Relaxed crystal structures

SbSeI (Pnma), relaxed in PBE:
{"group": "Pnma", "cell": {"a": 9.065, "b": 4.179, "c": 11.485}, "sites": [["Sb", "4c", 0.0954, 0.25, 0.1271], ["Se", "4c", 0.3314, 0.25, 0.47], ["I", "4c", 0.041, 0.25, 0.697]]}

KSbSe2 (C2/c), relaxed in PBE:
{"group": "C2/c", "cell": {"a": 9.112, "b": 9.831, "c": 7.323, "beta": 121.25}, "sites": [["K", "4e", 0, 0.6449, 0.25], ["Sb", "4e", 0, 0.0819, 0.25], ["Se", "8f", 0.21, 0.9182, 0.2183]]}

Rb3Au3Sb2 (R-3m), relaxed in PBE:
{"group": "R-3m", "cell": {"a": 6.649, "c": 22.015}, "sites": [["Au", "9e", 0.5, 0, 0], ["Sb", "6c", 0, 0, 0.2479], ["Rb", "6c", 0, 0, 0.0818], ["Rb", "3b", 0, 0, 0.5]]}

Cs3Au3Sb2 (R-3m), relaxed in PBE:
{"group": "R-3m", "cell": {"a": 6.98, "c": 22.346}, "sites": [["Au", "9e", 0.5, 0, 0], ["Sb", "6c", 0, 0, 0.2544], ["Cs", "6c", 0, 0, 0.0836], ["Cs", "3b", 0, 0, 0.5]]}

IrSbS (P213), relaxed in PBE:
{"group": "P2_13", "cell": {"a": 6.101}, "sites": [["Ir", "4a", 0.9863, 0.9863, 0.9863], ["Sb", "4a", 0.6232, 0.6232, 0.6232], ["S", "4a", 0.3833, 0.3833, 0.3833]]}
